Relaxed structures from a DFT study of cleavage through a sheet of Ge on Fe sites in the (110) plane of Fe (Im-3m); 4.55 Ge per nm² or 1 per 4 primitive cells of the plane, neutral cell, cut between atomic planes 1.97 Å apart

They can include metastable forms, forms that only their symmetry keeps from distorting, and reference structures, such as a clean host or a free molecule. Many lattices were held, and may come from another functional. Learned potentials proposed many of the starting structures, and made any amorphous part.

A slab (27 Fe and 1 Ge atoms, net moment 59.2 μB), relaxed in PBEsol with the first 4 atoms held:
28
Lattice="4.829 0 0 -1.6097 4.5528 0 0 0 24.3" pbc="T T F"
Fe 2.413 0 12.164
Fe 4.828 0 12.164
Fe 1.609 2.276 12.164
Fe 4.023 2.276 12.164
Fe 0.804 1.138 6.27
Fe 3.218 1.138 6.274
Fe -0.001 3.415 6.274
Fe 2.413 3.415 6.266
Fe 2.414 0 8.229
Fe 4.828 0 8.234
Fe 1.608 2.276 8.234
Fe 4.023 2.277 8.229
Fe 0.804 1.138 10.201
Fe 3.218 1.138 10.204
Fe -0.001 3.415 10.204
Fe 2.413 3.415 10.204
Fe 0.804 1.138 14.142
Fe 3.218 1.138 14.13
Fe -0.001 3.415 14.13
Fe 2.413 3.415 14.131
Fe 1.611 2.279 16.116
Fe 4.011 2.285 16.117
Fe 0.816 4.544 16.117
Fe 3.216 4.55 16.116
Fe 0.804 1.138 18.055
Fe 3.218 1.138 18.063
Fe -0.001 3.415 18.063
Ge 2.413 3.415 18.311

A periodic cell of the crystal with a sheet of the guest (Fe27Ge, net moment 55.9 μB), relaxed in PBEsol with its height free:
{"group": "C2/m", "cell": {"a": 5.576, "b": 7.886, "c": 13.931, "beta": 95.74}, "sites": [["Fe", "2b", 0, 0.5, 0], ["Fe", "4e", 0.25, 0.25, 0], ["Fe", "4i", 0.0715, 0.5, 0.2862], ["Fe", "4i", 0.0717, 0, 0.2867], ["Fe", "4i", 0.1424, 0, 0.5707], ["Fe", "4i", 0.143, 0.5, 0.5708], ["Fe", "4i", 0.2103, 0.5, 0.8541], ["Fe", "4i", 0.2167, 0, 0.8542], ["Fe", "8j", 0.0359, 0.2485, 0.1435], ["Fe", "8j", 0.1072, 0.2503, 0.4286], ["Fe", "8j", 0.1783, 0.2499, 0.7132], ["Ge", "2a", 0, 0, 0]]}
